Relaxed structures: amorphous SiO2/HfO2 with an oxide layer of 50% Be and 50% Nd

Each slab has the added oxide between SiO2 below and HfO2 above. Learned potentials melted, quenched and relaxed it. DFT then relaxed only its middle, for up to 12 steps.

A slab (Be4Hf24Nd4O106Si24), relaxed in r2SCAN:
162
Lattice="10.5 0 0 0 10.5 0 0 0 28" pbc="T T F"
O 4.413 2.258 5.056
O 3.94 5.146 5.106
O 2.058 3.404 5.245
O 4.41 7.723 5.361
O 5.436 10.142 5.448
O 2.868 0.084 5.517
O 1.858 6.798 5.516
Si 3.628 3.621 5.59
O 9.622 7.086 5.564
O 7.02 7.79 5.722
Si 4.308 0.776 5.805
O 0.536 1.276 5.754
Si 3.434 6.524 5.842
O 0.703 9.109 5.935
Si 5.616 8.594 6.011
O 10.113 3.799 6.086
Si 0.883 2.815 6.174
O 7.891 5.193 6.195
Si 0.564 7.515 6.192
Si 8.194 6.815 6.316
Si 1.424 10.497 6.254
O 8.135 2.381 6.907
Si 8.693 3.921 6.859
O 3.928 3.719 7.179
O 4.317 1.161 7.397
O 3.536 6.479 7.452
O 5.439 8.671 7.628
O 1.507 2.741 7.691
O 0.491 7.145 7.789
O 1.609 0.13 7.875
O 6.822 0.281 7.925
O 8.406 7.182 7.896
Si 4.563 2.6 8.134
Si 7.302 1.797 8.191
O 6.127 2.892 8.232
O 8.848 4.271 8.42
O 5.623 5.758 8.45
Si 1.221 1.483 8.678
Si 3.997 5.764 8.782
Si 9.74 7.282 8.835
Si 6.03 9.64 8.779
O 10.204 1.083 9.049
O 2.923 4.88 9.534
O 7.969 1.889 9.623
O 4.123 2.668 9.633
Si 6.174 6.818 9.575
O 6.67 8.361 9.646
O 10.093 8.647 9.638
Be 2.869 3.403 9.864
Si 8.602 4.981 9.949
O 9.784 6.087 9.896
O 5.099 10.35 9.866
O 1.88 2.062 10.107
O 4.469 6.851 10.113
Si 9.222 1.169 10.342
O 7.255 5.913 10.291
O 2.105 7.963 10.298
Si 0.733 8.741 10.829
O 1.253 10.299 10.97
Si 3.333 7.519 11.225
O 8.553 10.463 11.218
O 8.574 4.216 11.331
O 9.996 2.104 11.395
Si 2.085 1.069 11.52
Si 4.818 10.198 11.47
O 3.65 0.763 11.772
O 4.21 8.732 11.799
Be 8.838 2.929 12.115
O 7.47 2.116 12.215
O 0.246 8.187 12.199
O 2.864 6.493 12.362
O 6.137 10.356 12.369
Si 7.63 0.535 12.515
O 1.595 1.836 12.81
Be 0.196 2.352 12.823
Nd 6.743 4.227 13.3
O 5.178 6.004 13.384
O 9.553 3.018 13.594
Si 3.608 6.299 13.817
O 8.404 0.266 13.907
Nd 9.825 8.276 14.222
O 3.817 7.726 14.602
O 7.614 7.708 14.612
O 6.799 2.679 14.757
O 3.151 5.132 14.813
O 9.751 6.131 14.94
Hf 5.842 7.155 15.106
Hf 8.606 2.068 15.208
O 6.979 5.374 15.236
Be 8.306 6.319 15.431
O 0.83 9.363 15.503
Nd 3.299 9.7 16.226
O 10.414 1.826 16.29
O 5.541 8.615 16.51
O 8.419 3.55 16.708
O 8.229 0.883 16.837
Nd 10.449 4.817 16.832
O 5.149 6.172 16.816
O 1.761 6.368 16.847
O 5.138 0.645 16.945
Hf 3.328 5.021 16.887
O 8.651 8.969 16.894
Hf 10.352 10.31 16.971
O 8.335 6.251 17.08
O 2.056 3.591 17.264
O 4.886 3.677 17.26
Hf 6.755 4.712 17.328
Hf 6.838 9.983 17.341
O 1.779 0.349 17.396
O 3.365 8.505 18.179
O 0.132 8.665 18.349
Hf 1.443 2.042 18.42
Hf 5.171 2.025 18.424
Hf 8.677 2.261 18.462
Hf 1.655 7.391 18.534
Hf 5.138 7.419 18.489
Hf 8.802 7.605 18.464
O 6.91 3.256 18.724
O 10.293 3.355 18.699
O 6.865 8.531 18.762
O 10.19 0.79 18.907
O 3.418 5.985 18.879
O 10.368 6.188 18.902
O 6.811 0.735 18.963
O 3.349 1.471 19
O 6.615 5.951 18.956
O 1.577 1.999 20.59
O 5.078 1.997 20.588
O 8.579 1.997 20.588
O 1.577 7.25 20.598
O 5.077 7.248 20.593
O 8.582 7.247 20.596
O 1.579 4.724 20.79
O 5.078 4.723 20.789
O 8.581 4.722 20.788
O 1.58 9.972 20.787
O 5.08 9.971 20.785
O 8.583 9.97 20.788
Hf 3.33 0.587 21.073
Hf 6.832 0.585 21.072
Hf 10.331 0.587 21.075
Hf 3.329 5.838 21.081
Hf 6.83 5.836 21.079
Hf 10.33 5.838 21.082
Hf 5.079 3.248 22.174
Hf 8.58 3.248 22.174
Hf 1.579 3.25 22.176
Hf 1.58 8.503 22.18
Hf 5.08 8.501 22.177
Hf 8.582 8.5 22.179
O 3.332 1.956 22.544
O 6.83 1.956 22.542
O 10.327 1.954 22.547
O 6.827 7.208 22.547
O 3.328 4.396 22.604
O 6.83 4.396 22.602
O 10.33 4.395 22.604
O 3.335 7.207 22.553
O 10.328 7.205 22.556
O 3.329 9.649 22.6
O 6.831 9.648 22.599
O 10.332 9.647 22.603

A slab (Be4Hf24Nd4O106Si24), relaxed in r2SCAN:
162
Lattice="10.5 0 0 0 10.5 0 0 0 29" pbc="T T F"
O 0.461 9.756 5.415
O 0.655 1.933 5.52
O 9.621 7.134 5.61
O 3.019 0.403 5.847
O 9.746 4.379 5.914
Si 1.363 0.512 6.024
Si 9.87 8.713 6.108
O 8.379 9.39 6.098
Si 10.28 2.947 6.505
O 5.738 10.232 6.527
Si 9.252 5.818 6.557
Si 4.124 10.233 6.905
O 8.962 2.128 7.043
O 7.651 5.815 6.963
O 4.944 6.432 7.041
O 3.642 8.702 6.965
Si 7.14 9.61 7.155
O 2.16 6.698 7.504
O 1.25 0.537 7.64
O 0.056 8.493 7.561
Si 3.674 7.267 7.676
O 0.745 3.134 7.82
Si 6.43 6.566 7.755
O 6.796 8.162 7.819
O 10.139 5.967 7.914
Si 0.728 7.141 8.156
O 7.773 0.113 8.268
O 4.055 0.388 8.398
Si 8.644 1.46 8.495
Si 0.999 1.764 8.677
O 10.058 1.318 9.315
O 6.143 5.999 9.277
O 3.961 7.389 9.271
O 7.771 2.464 9.408
O 2.198 1.907 9.697
O 1.065 7.457 9.703
Si 3.585 1.066 9.783
O 4.646 2.183 10.241
Si 4.827 6.319 10.177
O 4.112 4.867 10.468
O 9.958 5.79 10.834
O 3.297 10.42 10.898
Si 7.678 2.906 10.957
Si 4.862 3.555 11.078
O 6.42 3.906 11.058
Si 0.596 6.873 11.117
O 8.945 3.649 11.574
O 5.239 6.969 11.61
O 7.4 1.648 11.931
O 1.788 6.196 11.991
O 10.38 7.999 12.018
Si 9.196 5.148 12.123
O 9.271 10.343 12.108
O 7.916 5.99 12.506
Si 2.88 10.299 12.462
O 4.528 3.249 12.636
Be 4.944 8.145 12.611
Be 6.524 6.386 12.821
Si 10.321 9.363 12.822
O 1.361 9.89 12.883
Si 8.357 0.863 13
O 2.019 3.76 13.089
O 3.816 9.107 13.064
O 3.068 1.225 13.191
Si 1.441 5.279 13.327
O 10.298 5.095 13.354
Si 3.234 2.814 13.533
O 5.998 7.75 13.684
O 9.372 1.798 13.837
O 7.196 0.135 13.9
O 5.942 5.355 14.173
O 9.672 9.172 14.331
O 2.004 5.99 14.634
Be 5.322 6.679 14.599
Nd 6.07 1.913 15.048
O 7.839 3.704 14.983
O 3.709 2.913 15.067
Si 7.046 5.052 15.365
Nd 3.069 8.721 15.518
Nd 7.044 8.919 15.505
Hf 9.594 2.633 15.663
O 7.882 6.405 15.706
O 4.87 0.04 15.799
O 4.709 7.161 15.834
Si 10.332 9.38 15.831
O 0.586 0.322 15.937
O 1.07 3.213 15.965
O 0.898 8.209 16.009
O 8.104 1.265 16.067
Be 2.672 3.225 16.256
O 6.27 4.777 16.839
Nd 1.018 5.704 16.758
O 9.101 9.376 16.922
O 9.392 4.306 17.171
O 3.107 4.558 17.208
O 2.966 2.056 17.52
O 2.86 9.971 17.528
O 6.191 1.987 17.583
O 2.871 7.25 17.556
O 6.443 9.916 17.632
Hf 4.555 6.081 17.7
Hf 1.274 0.868 17.798
O 9.88 1.795 17.763
Hf 8.073 5.959 17.847
O 9.781 6.906 17.787
O 6.391 7.21 17.759
Hf 4.624 0.557 17.852
Hf 8.036 0.693 17.987
O 0.835 9.775 18.922
O 1.054 4.452 18.963
Hf 9.842 3.408 19.064
Hf 2.855 3.461 19.089
Hf 9.843 8.385 19.137
Hf 2.74 8.512 19.123
Hf 6.265 3.295 19.158
O 7.957 4.477 19.249
O 4.693 4.55 19.169
Hf 6.382 8.582 19.213
O 4.588 9.695 19.331
O 8.22 9.695 19.383
O 4.515 7.194 19.534
O 1.205 2.003 19.555
O 4.559 1.974 19.583
O 8.005 1.976 19.575
O 8.058 7.175 19.628
O 1.113 7.355 19.675
O 2.829 8.388 21.249
O 6.331 8.389 21.248
O 9.831 8.389 21.247
O 2.825 3.137 21.251
O 6.327 3.138 21.251
O 9.828 3.136 21.254
O 2.827 0.61 21.444
O 6.33 0.613 21.445
O 9.828 0.609 21.447
O 2.829 5.861 21.447
O 6.326 5.861 21.446
O 9.825 5.861 21.448
Hf 1.077 1.724 21.735
Hf 4.579 1.725 21.733
Hf 8.079 1.726 21.737
Hf 1.077 6.974 21.731
Hf 4.577 6.976 21.733
Hf 8.075 6.974 21.734
Hf 2.827 4.388 22.836
Hf 6.325 4.388 22.836
Hf 9.826 4.388 22.837
Hf 2.827 9.639 22.833
Hf 6.328 9.639 22.833
Hf 9.828 9.636 22.835
O 1.077 3.093 23.208
O 4.577 3.092 23.206
O 8.079 3.094 23.208
O 1.077 8.343 23.203
O 4.58 8.344 23.204
O 8.078 8.343 23.205
O 1.078 0.284 23.261
O 4.577 0.284 23.258
O 8.077 0.285 23.263
O 1.077 5.534 23.259
O 4.577 5.534 23.26
O 8.074 5.534 23.262

A slab (Be4Hf24Nd4O106Si24), relaxed in r2SCAN:
162
Lattice="10.5 0 0 0 10.5 0 0 0 28" pbc="T T F"
O 3.448 8.718 5.058
O 0.634 7.739 5.212
O 6.03 9.548 5.187
O 8.596 8.468 5.546
O 4.009 0.845 5.654
O 7.993 0.663 5.819
Si 2.166 7.961 5.783
Si 4.506 9.771 5.769
O 9.42 3.087 5.937
O 9.349 5.873 6.029
O 2.666 6.396 6.01
Si 7.485 9.611 5.96
O 3.148 3.468 6.121
Si 9.773 7.464 6.102
O 10.472 0.589 6.203
Si 9.185 1.55 6.497
Si 3.411 1.947 6.716
Si 9.834 4.478 6.743
Si 2.521 4.906 6.718
O 0.948 4.583 6.891
O 1.863 9.152 6.898
Si 1.078 0.036 7.259
O 2.069 1.305 7.375
O 4.611 9.432 7.366
O 7.209 9.273 7.523
O 10.144 7.732 7.679
O 4.399 2.02 8.014
O 8.902 1.745 8.097
O 3.348 5.159 8.075
O 9.188 4.302 8.231
Si 5.838 8.989 8.321
O 0.243 10.16 8.599
O 5.655 7.423 8.71
Si 10.085 8.723 9.025
Si 8.983 2.987 9.092
Si 4.215 2.076 9.629
O 7.467 3.114 9.576
Si 2.947 4.931 9.64
O 8.682 9.235 9.716
O 5.76 9.854 9.687
O 3.232 0.895 10.077
O 3.492 3.469 10.115
O 1.398 5.005 10.143
O 10.181 2.962 10.197
Si 5.392 6.677 10.165
O 3.913 6.013 10.332
O 0.358 7.994 10.263
O 6.581 5.661 10.5
O 5.485 2.005 10.662
Si 7.048 2.378 10.938
Si 0.074 4.379 10.947
O 9.181 5.216 10.868
O 8.056 1.107 11.086
Si 8.489 10.025 11.149
Si 5.696 9.382 11.245
O 5.25 7.823 11.313
O 2.037 9.534 11.361
Si 3.018 0.279 11.565
Si 7.698 5.13 11.593
Si 0.662 8.75 11.705
O 7.178 9.385 11.85
O 7.272 3.572 12.009
O 9.878 9.763 11.952
O 4.47 10.101 12.011
O 0.453 4.176 12.489
O 2.534 1.299 12.664
Nd 3.695 3.649 12.929
O 7.73 6.007 12.894
O 1.074 7.907 12.991
O 4.267 5.73 13.396
Nd 3.699 7.733 13.557
O 4.967 2.476 14.074
Si 0.649 4.324 14.136
O 6.07 10.474 14.145
Be 4.989 1.02 14.414
O 1.864 3.303 14.425
O 1.311 5.765 14.42
Be 0.915 7.353 14.505
O 7.935 8.78 14.762
Nd 1.794 1.109 14.97
Nd 7.766 6.466 15.003
O 9.859 4.114 15.077
O 5.571 7.933 15.247
Si 6.486 9.359 15.175
O 10.226 0.035 15.343
O 10.083 7.681 15.317
Be 9.389 9.175 15.342
O 3.907 0.348 15.363
O 2.426 7.574 15.408
Be 2.108 6.087 15.841
O 3.444 5.538 16.749
O 6.404 9.859 16.747
O 6.081 5.632 16.911
O 0.797 2.167 16.953
O 3.43 2.35 17.011
O 0.919 5.782 16.987
O 8.819 5.786 17.016
O 8.787 2.188 17.066
O 5.959 2.295 17.128
O 8.888 9.173 17.078
Hf 9.886 3.9 17.192
Hf 4.614 7.292 17.156
Hf 4.63 0.603 17.292
O 0.923 9.238 17.324
Hf 9.979 0.475 17.376
Hf 4.702 3.919 17.416
Hf 10.094 7.508 17.447
O 3.945 9.154 17.38
Hf 2.05 2.241 18.588
Hf 7.365 2.201 18.573
Hf 2.093 5.63 18.636
Hf 7.376 5.752 18.567
Hf 7.375 9.281 18.56
O 8.446 3.999 18.716
O 3.275 7.251 18.726
O 5.948 7.536 18.75
Hf 2.323 9.147 18.661
O 3.19 0.539 18.767
O 8.473 0.455 18.845
O 8.495 7.488 18.846
O 0.659 3.962 18.93
O 3.278 3.989 18.889
O 5.939 0.437 19.034
O 5.93 4.054 19.042
O 0.67 0.635 19.074
O 0.774 7.374 19.099
O 1.829 2.244 20.703
O 7.079 2.234 20.703
O 1.831 5.732 20.697
O 7.08 5.736 20.7
O 1.831 9.235 20.702
O 7.082 9.23 20.703
O 4.554 2.233 20.896
O 9.802 2.238 20.894
O 4.556 5.733 20.893
O 9.805 5.736 20.89
O 4.555 9.232 20.894
O 9.807 9.239 20.896
Hf 0.419 0.489 21.186
Hf 5.67 0.483 21.187
Hf 0.422 3.987 21.184
Hf 5.67 3.985 21.186
Hf 0.422 7.485 21.181
Hf 5.674 7.483 21.186
Hf 3.085 2.235 22.285
Hf 8.336 2.235 22.286
Hf 3.086 5.733 22.282
Hf 8.339 5.734 22.284
Hf 3.087 9.232 22.284
Hf 8.337 9.233 22.285
O 1.793 0.49 22.656
O 4.233 0.481 22.709
O 7.042 0.484 22.656
O 9.483 0.486 22.712
O 1.794 3.991 22.659
O 4.236 3.983 22.71
O 7.045 3.987 22.656
O 9.486 3.986 22.709
O 1.795 7.484 22.653
O 4.235 7.483 22.71
O 7.046 7.485 22.66
O 9.487 7.484 22.706

A slab (Be4Hf24Nd4O106Si24), relaxed in r2SCAN:
162
Lattice="10.5 0 0 0 10.5 0 0 0 29" pbc="T T F"
O 6.463 9.793 5.5
O 0.962 0.732 5.553
O 8.982 10.395 5.561
O 8.366 7.775 5.738
O 3.79 0.089 5.782
O 9.45 2.54 5.802
O 7.145 3.904 5.881
O 9.337 5.275 6.111
Si 7.912 9.303 6.079
Si 9.97 1.032 6.161
O 4.889 5.607 6.184
O 4.597 8.189 6.228
Si 5.062 9.721 6.338
Si 2.286 0.317 6.417
O 4.737 3.018 6.424
Si 8.681 3.822 6.449
Si 5.747 4.28 6.615
Si 9.066 6.73 6.793
Si 4.341 6.861 7.089
O 0.046 7.358 7.123
O 1.889 9.407 7.129
O 2.49 1.681 7.291
O 2.732 6.909 7.434
Si 3.699 2.698 7.614
Si 1.471 7.931 7.686
O 7.829 9.237 7.713
O 9.979 0.842 7.777
O 5.452 10.163 7.877
O 8.748 3.639 8.068
O 8.011 6.479 8.052
O 3.157 4.156 8.154
O 6.177 4.528 8.166
O 5.326 6.929 8.398
O 4.516 2.015 8.832
O 0.675 4.201 8.793
Si 6.609 5.971 8.773
Si 6.807 9.943 8.767
O 7.809 0.656 9.29
Si 9.438 0.85 9.296
O 1.251 8.135 9.262
Si 9.706 3.749 9.352
Si 2.138 4.119 9.486
O 9.784 2.269 10.008
O 10.345 10.29 10.104
O 6.277 9.367 10.186
O 2.646 2.716 10.346
O 6.746 5.887 10.341
Si 4.179 1.964 10.378
O 9.135 4.766 10.458
Si 0.428 8.82 10.467
O 1.974 5.197 10.654
O 9.622 7.952 10.836
O 4.138 0.426 10.867
O 4.05 8.377 11.129
Si 7.825 5.207 11.336
Si 5.09 9.602 11.282
O 4.952 2.727 11.564
O 1.51 8.898 11.686
O 7.199 3.927 12.028
Si 1.491 5.563 12.22
Si 2.867 8.133 12.216
O 8.166 6.332 12.412
Si 9.389 7.402 12.376
O 0.19 6.442 12.545
O 2.707 6.573 12.524
Nd 2.376 2.229 12.81
Si 6.062 3.08 12.813
O 5.632 9.757 12.806
O 1.346 4.191 13.024
O 9.048 8.622 13.323
O 6.834 1.852 13.476
O 3.374 8.75 13.604
O 0.655 1.222 13.819
O 5.162 4 13.796
O 3.817 0.896 13.938
Be 4.385 9.914 13.929
Nd 7.737 10.327 14.05
Si 0.654 0.157 15.055
O 2.735 3.12 15.127
O 3.473 6.265 15.137
O 1.319 9.207 15.067
Hf 4.254 4.54 15.514
O 9.617 0.076 15.6
Nd 0.313 3.411 15.574
Hf 2.939 8.068 15.638
O 0.498 5.543 15.707
O 4.328 9.65 15.681
Hf 3.583 1.396 15.827
O 6.646 0.149 16.066
O 5.204 2.661 16.246
O 1.511 0.986 16.27
O 8.788 2.621 16.806
O 5.64 5.465 16.805
Hf 6.952 1.922 16.998
O 8.544 5.382 17.243
O 1.728 7.618 17.205
Be 7.056 5.247 17.503
Hf 0.132 6.238 17.464
O 4.265 7.789 17.511
Hf 5.438 9.688 17.527
O 3.368 4.248 17.593
O 4.052 0.728 17.679
Be 5.652 6.935 17.678
O 9.558 7.938 17.749
O 6.738 8.176 17.667
Nd 10.198 10.145 17.867
O 0.316 4.106 17.974
O 6.871 3.634 18.294
O 6.789 0.643 18.559
Hf 8.92 3.875 18.713
Hf 5.03 4.382 18.825
O 6.481 6.092 18.883
Hf 2.75 7.691 18.986
O 1.619 9.562 18.963
O 1.481 2.107 19.074
Hf 2.077 4.048 19.141
O 1.453 6.046 19.125
Hf 8.094 7.523 19.056
Hf 2.79 0.669 19.203
O 8.991 2.021 19.521
O 4.031 2.721 19.612
O 9.224 5.844 19.593
O 3.932 5.851 19.627
O 4.129 9.388 19.568
O 8.742 9.566 19.578
Be 7.973 0.64 19.655
O 2.679 0.652 21.235
O 7.932 0.658 21.221
O 2.68 4.141 21.242
O 7.933 4.154 21.221
O 2.683 7.64 21.234
O 7.935 7.652 21.218
O 5.203 0.654 21.418
O 10.457 0.654 21.43
O 5.205 4.152 21.424
O 10.458 4.152 21.433
O 5.206 7.65 21.415
O 10.461 7.654 21.425
Hf 4.085 2.402 21.72
Hf 9.342 2.404 21.712
Hf 4.088 5.9 21.719
Hf 9.343 5.904 21.709
Hf 4.09 9.4 21.712
Hf 9.345 9.404 21.71
Hf 1.425 0.65 22.821
Hf 6.673 0.654 22.803
Hf 1.423 4.149 22.826
Hf 6.677 4.154 22.806
Hf 1.425 7.649 22.819
Hf 6.676 7.653 22.801
O 0.273 2.401 23.25
O 2.716 2.394 23.199
O 5.525 2.404 23.24
O 7.964 2.407 23.178
O 0.273 5.904 23.246
O 2.715 5.898 23.194
O 5.525 5.907 23.24
O 7.965 5.907 23.173
O 0.274 9.401 23.247
O 2.717 9.395 23.182
O 5.525 9.404 23.233
O 7.964 9.404 23.171

A slab (Be4Hf24Nd4O106Si24), relaxed in r2SCAN:
162
Lattice="10.5 0 0 0 10.5 0 0 0 29" pbc="T T F"
O 3.967 4.629 5.403
O 3.258 1.998 5.638
O 1.226 3.705 5.694
O 4.621 7.228 5.736
Si 2.859 3.557 5.998
O 6.643 5.344 6.066
Si 5.016 5.669 6.15
O 9.304 4.615 6.446
O 6.356 9.007 6.4
O 9.648 1.973 6.466
O 8.404 7.239 6.504
O 3.869 9.921 6.455
O 8.76 9.915 6.627
Si 10.417 3.417 6.676
Si 4.815 8.59 6.67
Si 8.084 5.656 6.831
Si 3.644 0.997 6.885
Si 7.81 8.662 7.032
Si 8.967 0.831 7.415
O 5.014 1.647 7.473
O 2.965 3.715 7.609
O 4.716 5.544 7.728
O 2.458 1.23 8.027
O 7.546 1.38 7.973
O 0.539 3.223 8.195
O 4.599 8.04 8.199
O 2.336 6.853 8.383
O 8.011 5.58 8.459
Si 6.07 1.26 8.62
Si 2.073 2.758 8.561
Si 3.93 6.607 8.625
O 9.85 0.458 8.709
O 7.625 8.585 8.665
O 5.637 10.237 8.989
O 10.43 6.488 9.183
O 0.984 8.976 9.275
Si 1.231 7.372 9.439
O 5.661 2.515 9.695
Si 9.013 5.844 9.706
Si 0.043 10.147 9.875
O 2.76 2.803 10.036
O 4.284 6.342 10.182
Si 7.882 8.522 10.213
Si 4.307 2.501 10.554
O 8.172 6.972 10.565
O 9.258 4.643 10.724
O 9.248 9.383 10.705
O 0.628 0.581 11.022
O 1.582 7.149 11.021
O 4.38 1.057 11.308
O 3.185 9.157 11.506
O 7.035 8.907 11.581
O 4.336 3.631 11.734
Nd 5.223 7.158 11.896
Be 8.889 4.625 12.169
Si 2.129 8.084 12.205
Si 3.774 10.458 12.257
O 6.716 3.253 12.727
Hf 8.618 9.583 12.801
O 8.379 1.107 12.907
Nd 0.47 1.614 12.925
Si 5.243 3.883 13.025
O 8.079 5.665 12.966
O 1.004 8.886 12.995
O 9.334 3.394 13.106
O 3.113 7.235 13.187
O 2.783 0.779 13.251
O 4.877 9.727 13.255
Si 7.97 2.583 13.484
O 5.193 5.415 13.458
O 9.164 7.944 13.754
Be 3.242 2.095 13.866
O 4.625 2.802 14.174
Si 8.592 6.515 14.179
O 7.26 9.614 14.339
O 1.986 2.785 14.431
Be 0.673 9.197 14.445
O 10.113 10.409 14.425
Si 5.688 9.844 14.639
O 9.773 5.754 14.999
O 7.606 2.522 15.094
O 7.409 6.734 15.311
Nd 3.38 6.767 15.384
O 5.553 0.638 15.522
O 5.315 8.377 15.459
O 1.437 8.613 15.679
O 4.206 4.631 16.012
Nd 8.51 0.298 16.124
Hf 5.607 2.7 16.109
Hf 2.608 3.558 16.122
O 1.519 5.303 16.131
Si 6.624 7.713 16.267
Si 10.47 5.69 16.418
O 3.906 2.101 17.019
O 7.355 8.927 17.05
O 9.717 4.644 17.429
O 10.312 7.002 17.398
O 6.873 1.746 17.478
O 6.381 4.165 17.546
O 9.499 1.858 17.633
O 6.083 6.939 17.604
O 2.799 7.276 17.676
Hf 1.251 8.687 17.654
O 1.785 3.014 17.819
O 10.06 9.804 17.936
Hf 8.189 3.407 18.008
O 2.244 10.291 18.333
Hf 2.872 1.531 18.796
O 5.205 10.077 18.837
Be 0.972 3.483 18.977
Hf 6.522 8.634 18.986
O 4.195 4.855 19.187
Hf 6.005 5.564 19.162
Hf 9.647 0.72 19.254
Hf 6.255 1.136 19.292
Hf 2.736 6.174 19.306
Hf 9.739 6.177 19.265
O 8.06 4.917 19.39
O 1.012 4.96 19.394
O 7.814 10.227 19.412
O 0.984 7.535 19.694
O 8.094 7.465 19.721
O 0.923 2.108 19.768
O 4.57 2.151 19.761
O 8.1 2.269 19.752
O 4.871 7.369 19.754
O 2.82 0.974 21.393
O 6.317 0.976 21.391
O 9.815 0.973 21.388
O 2.82 6.224 21.391
O 6.313 6.224 21.393
O 9.818 6.223 21.388
O 2.821 3.501 21.584
O 6.314 3.502 21.585
O 9.819 3.499 21.583
O 2.82 8.75 21.584
O 6.316 8.752 21.583
O 9.818 8.751 21.583
Hf 1.07 2.385 21.871
Hf 4.567 2.383 21.875
Hf 8.067 2.385 21.873
Hf 1.068 7.636 21.87
Hf 4.568 7.633 21.874
Hf 8.067 7.636 21.872
Hf 2.82 4.97 22.975
Hf 6.317 4.97 22.977
Hf 9.819 4.97 22.972
Hf 2.82 10.22 22.975
Hf 6.319 10.221 22.975
Hf 9.819 10.223 22.973
O 1.064 1.016 23.345
O 8.07 1.015 23.348
O 1.065 6.264 23.341
O 4.568 6.263 23.349
O 8.07 6.262 23.343
O 4.572 1.014 23.351
O 1.071 3.822 23.398
O 4.566 3.82 23.406
O 8.067 3.821 23.399
O 1.071 9.075 23.396
O 4.569 9.071 23.402
O 8.067 9.072 23.398

A slab (Be4Hf24Nd4O106Si24), relaxed in r2SCAN:
162
Lattice="10.5 0 0 0 10.5 0 0 0 29" pbc="T T F"
O 2.502 4.258 5.289
O 5.231 5.897 5.511
O 10.445 3.09 5.708
Si 3.899 4.96 5.939
O 7.493 2.953 6.133
O 7.966 6.501 6.168
Si 1.437 3.488 6.302
O 4.702 3.563 6.266
Si 9.06 3.06 6.648
Si 6.396 6.218 6.655
O 0.376 6.528 6.681
O 3.147 6.063 6.911
O 2.119 2.193 6.966
Si 6.14 3.351 7.016
Si 9.309 6.097 7.051
O 9.16 4.525 7.292
O 5.918 7.503 7.511
O 6.425 4.864 7.592
Si 1.668 5.991 7.602
O 9.197 1.808 7.681
O 1.319 4.409 7.662
O 5.834 2.175 8.085
O 5.696 10.062 8.25
O 3.481 0.656 8.331
Si 2.323 1.757 8.519
O 9.209 6.753 8.499
Si 5.029 0.92 8.75
Si 6.169 8.598 8.671
O 7.749 8.847 8.862
O 0.892 1.212 9.04
O 1.892 6.64 9.081
Si 9.854 1.72 9.164
O 2.967 2.743 9.628
Si 8.754 7.803 9.635
O 10.053 3.215 9.789
O 5.38 8.19 10.036
O 9.046 0.722 10.099
O 9.949 8.749 10.156
O 5.037 1.257 10.371
Si 1.611 6.443 10.669
Si 3.758 2.121 10.901
O 0.272 5.537 10.881
O 8.112 7 10.895
Si 0.076 3.931 11.136
Si 9.768 10.105 11.064
O 2.897 5.678 11.34
O 0.767 0.165 11.371
O 1.52 7.796 11.571
O 1.555 3.494 11.698
Si 5.422 8.286 11.661
O 4.204 3.395 11.776
O 3.08 1.104 11.983
Si 2.895 4.302 12.174
O 6.342 9.498 12.198
O 9.545 3.485 12.255
O 5.949 6.886 12.294
O 3.938 8.502 12.289
Si 7.583 6.728 12.441
O 9.007 9.957 12.41
Si 1.615 0.648 12.619
Si 2.448 8.225 12.831
O 7.865 5.244 12.981
O 7.114 2.655 13.11
Be 7.817 9.322 13.111
Nd 5.664 0.99 13.319
Si 8.292 3.695 13.257
O 8.116 7.795 13.505
O 1.996 9.737 13.46
O 0.997 1.625 13.684
O 2.929 4.436 13.755
O 2.341 7.266 14.11
O 7.383 10.321 14.389
O 8.98 3.711 14.763
O 4.244 10.432 14.885
Be 2.697 10.143 14.983
O 4.333 2.577 15.168
Si 3.542 3.994 15.198
Be 8.4 4.963 15.517
Nd 0.463 2.489 15.651
Nd 4.215 7.639 15.746
O 4.408 5.236 15.77
Nd 0.368 7.54 15.781
Be 3.927 1.2 15.889
O 6.972 5.166 15.938
Si 7.562 9.745 15.857
O 2.291 0.928 15.975
O 2.291 8.96 15.996
O 9.085 9.167 16.143
O 2.193 3.953 16.151
O 6.213 8.849 16.244
O 9.493 5.636 16.423
O 7.485 0.393 17.086
Hf 5.852 4.72 17.409
O 4.274 0.798 17.546
O 0.319 0.959 17.634
O 1.406 6.47 17.561
Hf 2.237 10.265 17.647
O 7.555 3.346 17.862
O 4.138 3.504 17.943
O 3.996 8.789 17.932
O 0.557 8.888 17.926
O 0.433 3.706 18.039
O 4.376 6.092 18.131
Hf 5.785 9.832 18.11
Hf 9.063 4.748 18.183
Hf 2.446 4.768 18.187
Hf 9.33 9.976 18.17
O 7.629 8.827 18.332
O 7.151 5.799 18.614
O 2.3 1.02 19.313
Hf 4.134 2.102 19.345
Hf 0.514 2.169 19.392
O 9.554 6.27 19.382
Hf 0.772 7.418 19.4
O 5.93 0.845 19.485
O 9.157 0.987 19.514
Hf 7.476 2.201 19.515
Hf 3.911 7.468 19.513
Hf 7.785 7.387 19.587
O 2.323 3.451 19.848
O 2.341 6.12 19.812
O 9.241 3.494 19.947
O 5.767 8.421 19.88
O 2.323 8.725 19.931
O 9.479 8.727 19.949
O 5.81 3.389 19.974
O 0.578 2.271 21.591
O 4.075 2.271 21.592
O 7.577 2.273 21.591
O 0.579 7.521 21.593
O 4.077 7.521 21.595
O 7.58 7.522 21.594
O 0.584 4.798 21.788
O 4.082 4.797 21.788
O 7.583 4.799 21.785
O 0.582 10.047 21.787
O 4.081 10.047 21.788
O 7.582 10.048 21.785
Hf 2.332 3.682 22.078
Hf 5.832 3.684 22.075
Hf 9.332 3.685 22.075
Hf 2.331 8.933 22.079
Hf 5.831 8.935 22.077
Hf 9.331 8.934 22.078
Hf 0.582 1.02 23.175
Hf 4.082 1.02 23.176
Hf 7.583 1.02 23.174
Hf 0.584 6.269 23.178
Hf 4.084 6.267 23.178
Hf 7.584 6.269 23.177
O 5.829 2.314 23.547
O 9.329 2.314 23.547
O 5.83 7.563 23.549
O 2.328 2.312 23.55
O 2.335 5.121 23.603
O 5.835 5.122 23.601
O 9.333 5.122 23.601
O 2.329 7.562 23.553
O 9.332 7.564 23.551
O 2.333 10.371 23.602
O 5.834 10.372 23.601
O 9.332 10.372 23.601
